Relaxed structures: Pnma YF3(101) on R-3m BaTiF6(10-10)

1 cell of YF3(101) on 1 of BaTiF6(10-10), with [010] along [0001]; the film is strained by +5.0% and −4.7% in the plane and +0.5% along its normal. The learned potential PET-MAD placed the film on the substrate, for up to three pairs of terminations. DFT then relaxed up to 6 Å on each side of the interface, with the rest of the substrate held and the rest of the film rigid, and the same atoms of each slab alone.

The interface (9 Ba, 126 F, 9 Ti and 24 Y atoms), relaxed in r2SCAN+rVV10:
168
Lattice="7.1765 0 0 0 7.3458 0 0 0 56" pbc="T T F"
F 4.718 0.002 6.86
F 7.165 1.252 7.516
F 0.005 6.113 7.517
Ti 6.004 0.004 8.186
Ba 2.388 0.004 8.469
F 4.875 1.337 9.004
F 7.14 3.68 9.027
F 4.883 6.009 9.005
F 2.309 2.408 9.556
F 2.312 4.944 9.559
F 7.057 0.005 9.783
Ti 1.176 3.676 10.38
Ba 4.8 3.675 10.439
F 2.444 0.002 11.105
F 0.134 2.379 11.22
F 0.132 4.972 11.22
F 4.696 1.285 11.829
F 2.383 3.676 11.836
F 4.697 6.062 11.829
Ba 7.161 0.002 12.521
Ti 3.585 0 12.602
F 4.849 3.673 13.211
F 2.457 1.294 13.331
F 2.457 6.052 13.331
F 7.111 2.379 13.958
F 7.111 4.967 13.958
F 4.719 0 14.078
Ba 2.392 3.673 14.705
Ti 5.981 3.673 14.705
F 0.065 0 15.332
F 4.849 2.379 15.452
F 4.849 4.967 15.452
F 2.327 1.294 16.079
F 2.327 6.052 16.079
F 7.111 3.673 16.199
Ti 1.196 0 16.826
Ba 4.784 0 16.826
F 2.457 3.673 17.452
F 0.065 1.294 17.573
F 0.065 6.052 17.573
F 4.719 2.379 18.199
F 4.719 4.967 18.199
F 2.327 0 18.319
Ba 0 3.673 18.946
Ti 3.588 3.673 18.946
F 4.849 0 19.573
F 2.457 2.379 19.693
F 2.457 4.967 19.693
F 7.111 1.294 20.32
F 7.111 6.052 20.32
F 4.719 3.673 20.44
Ba 2.389 0.026 21.091
Ti 5.982 7.341 21.055
F 4.878 1.286 21.835
F 0.021 3.689 21.841
F 4.833 6.056 21.784
F 2.322 2.53 22.293
F 2.188 5.113 22.586
F 7.107 7.292 22.556
Ba 4.791 3.698 23.166
Ti 1.237 3.658 23.302
F 2.542 0.368 23.797
F 0.197 2.298 24.064
F 0.025 4.838 24.172
F 4.7 6.159 24.54
F 2.514 3.574 24.599
F 4.755 1.438 24.683
Ti 3.557 0.107 25.332
Ba 7.122 7.219 25.271
F 2.367 6.123 25.72
F 2.488 1.323 26.269
F 4.793 0.026 26.774
F 1.255 3.585 27.278
F 1.119 7.21 27.749
F 6.378 5.538 27.915
F 3.459 5.547 28.099
Y 1.441 1.858 28.546
F 6.252 1.325 28.665
F 3.663 1.282 28.802
Y 1.339 5.249 28.818
Y 4.964 6.733 29.123
F 2.769 3.476 29.378
F 7.158 3.477 29.426
Y 4.98 2.809 29.916
F 7.16 6.575 30.142
F 2.597 6.662 30.152
F 4.935 4.961 30.476
F 1.313 1.523 30.747
F 4.979 0.839 31.041
F 1.362 4.732 31.328
F 3.651 3.107 31.741
F 6.234 3.127 31.757
Y 1.328 6.831 32.022
Y 1.343 2.902 32.535
F 3.609 6.244 32.544
F 6.253 6.239 32.559
F 0.009 1.121 32.931
F 2.67 1.117 32.915
Y 4.924 4.487 32.984
Y 4.931 0.532 33.424
F 0.02 4.222 33.783
F 2.664 4.224 33.783
F 4.931 2.632 34.172
F 1.342 6.486 34.325
F 4.931 5.886 34.765
F 1.341 2.394 34.921
F 3.607 0.805 35.308
F 6.252 0.8 35.31
Y 1.343 4.496 35.664
Y 1.343 0.558 36.12
F 3.602 3.91 36.168
F 6.259 3.911 36.166
F 0.013 6.133 36.529
F 2.671 6.133 36.529
Y 4.931 2.139 36.575
Y 4.931 5.549 37.029
F 0.02 1.893 37.388
F 2.664 1.896 37.389
F 4.931 0.304 37.778
F 1.342 4.157 37.931
F 4.931 3.557 38.37
F 1.341 0.065 38.527
F 3.607 5.822 38.913
F 6.252 5.817 38.915
Y 1.343 2.167 39.27
Y 1.343 5.575 39.726
F 3.602 1.582 39.774
F 6.259 1.582 39.771
F 0.013 3.805 40.135
F 2.671 3.804 40.135
Y 4.931 7.156 40.181
Y 4.931 3.22 40.635
F 0.02 6.91 40.994
F 2.664 6.913 40.994
F 4.931 5.321 41.384
F 1.342 1.829 41.536
F 4.931 1.229 41.976
F 1.341 5.082 42.132
F 3.607 3.493 42.519
F 6.252 3.489 42.521
Y 1.343 7.184 42.875
Y 1.343 3.247 43.331
F 3.602 6.599 43.379
F 6.259 6.599 43.377
F 0.027 1.474 43.763
F 2.66 1.475 43.76
Y 4.93 4.816 43.761
Y 4.931 0.906 44.295
F 0.045 4.601 44.583
F 2.641 4.602 44.583
F 4.931 2.996 44.946
F 1.343 6.853 45.262
F 4.934 6.178 45.557
F 1.343 2.747 45.811
F 3.641 1.097 46.184
F 6.225 1.097 46.184
Y 1.343 4.884 46.426
F 3.514 4.164 46.978
F 6.348 4.163 46.978
Y 1.342 0.967 47.107
F 0.062 6.398 47.612
F 2.625 6.4 47.609
Y 4.931 2.358 47.673
Y 4.931 5.815 47.73
F 2.766 2.021 48.358
F 7.097 2.02 48.36
F 4.933 0.376 48.684
F 4.931 4.152 49.11

The strained slab of Pnma YF3(101) alone (72 F and 24 Y atoms), relaxed in r2SCAN+rVV10:
96
Lattice="7.1765 0 0 0 7.3458 0 0 0 35.84" pbc="T T F"
F 1.339 3.596 6.996
F 1.339 0.005 7.419
F 3.496 5.71 7.735
F 6.359 5.71 7.736
Y 1.339 1.919 8.343
Y 1.339 5.372 8.423
F 3.646 1.326 8.474
F 6.209 1.326 8.474
Y 4.927 6.766 8.972
F 2.757 3.562 9.109
F 7.099 3.562 9.109
Y 4.928 2.849 9.659
F 0.049 6.644 9.901
F 2.632 6.643 9.901
F 4.928 4.987 10.263
F 1.34 1.564 10.514
F 4.929 0.874 10.815
F 1.34 4.737 11.125
F 3.633 3.134 11.496
F 6.223 3.133 11.496
Y 1.34 6.827 11.781
Y 1.34 2.914 12.313
F 3.611 6.25 12.315
F 6.246 6.25 12.315
F 0.005 1.126 12.681
F 2.675 1.126 12.681
Y 4.928 4.492 12.751
Y 4.929 0.54 13.195
F 0.018 4.231 13.554
F 2.662 4.233 13.554
F 4.929 2.641 13.944
F 1.339 6.495 14.096
F 4.929 5.895 14.536
F 1.339 2.403 14.692
F 3.605 0.813 15.079
F 6.25 0.809 15.081
Y 1.34 4.505 15.435
Y 1.34 0.567 15.891
F 3.599 3.919 15.939
F 6.257 3.919 15.937
Y 4.928 2.148 16.347
F 0.011 6.142 16.301
F 2.669 6.141 16.3
Y 4.929 5.558 16.801
F 0.018 1.902 17.16
F 2.662 1.904 17.16
F 4.929 0.313 17.549
F 1.339 4.166 17.702
F 4.929 3.566 18.142
F 1.339 0.074 18.298
F 3.605 5.83 18.685
F 6.25 5.826 18.687
Y 1.34 2.176 19.041
F 3.599 1.591 19.545
F 6.257 1.591 19.543
Y 1.34 5.584 19.497
F 0.011 3.813 19.907
F 2.669 3.813 19.906
Y 4.928 7.165 19.953
Y 4.929 3.229 20.407
F 0.018 6.919 20.765
F 2.662 6.921 20.765
F 4.929 5.33 21.155
F 1.339 1.837 21.308
F 4.929 1.237 21.747
F 1.339 5.091 21.904
F 3.605 3.502 22.291
F 6.25 3.497 22.292
Y 1.34 7.193 22.647
Y 1.34 3.255 23.103
F 6.257 6.608 23.148
F 3.599 6.608 23.151
F 0.025 1.483 23.534
F 2.658 1.484 23.531
Y 4.928 4.824 23.532
Y 4.928 0.915 24.066
F 0.043 4.609 24.354
F 2.638 4.61 24.354
F 4.929 3.005 24.717
F 1.34 6.862 25.034
F 4.931 6.187 25.328
F 1.341 2.756 25.583
F 3.638 1.105 25.956
F 6.222 1.106 25.955
Y 1.34 4.892 26.197
F 3.512 4.173 26.75
F 6.345 4.172 26.749
Y 1.339 0.976 26.879
Y 4.928 2.367 27.444
F 0.059 6.407 27.383
F 2.623 6.409 27.381
Y 4.928 5.823 27.502
F 2.763 2.029 28.13
F 7.094 2.029 28.131
F 4.93 0.385 28.455
F 4.929 4.16 28.881
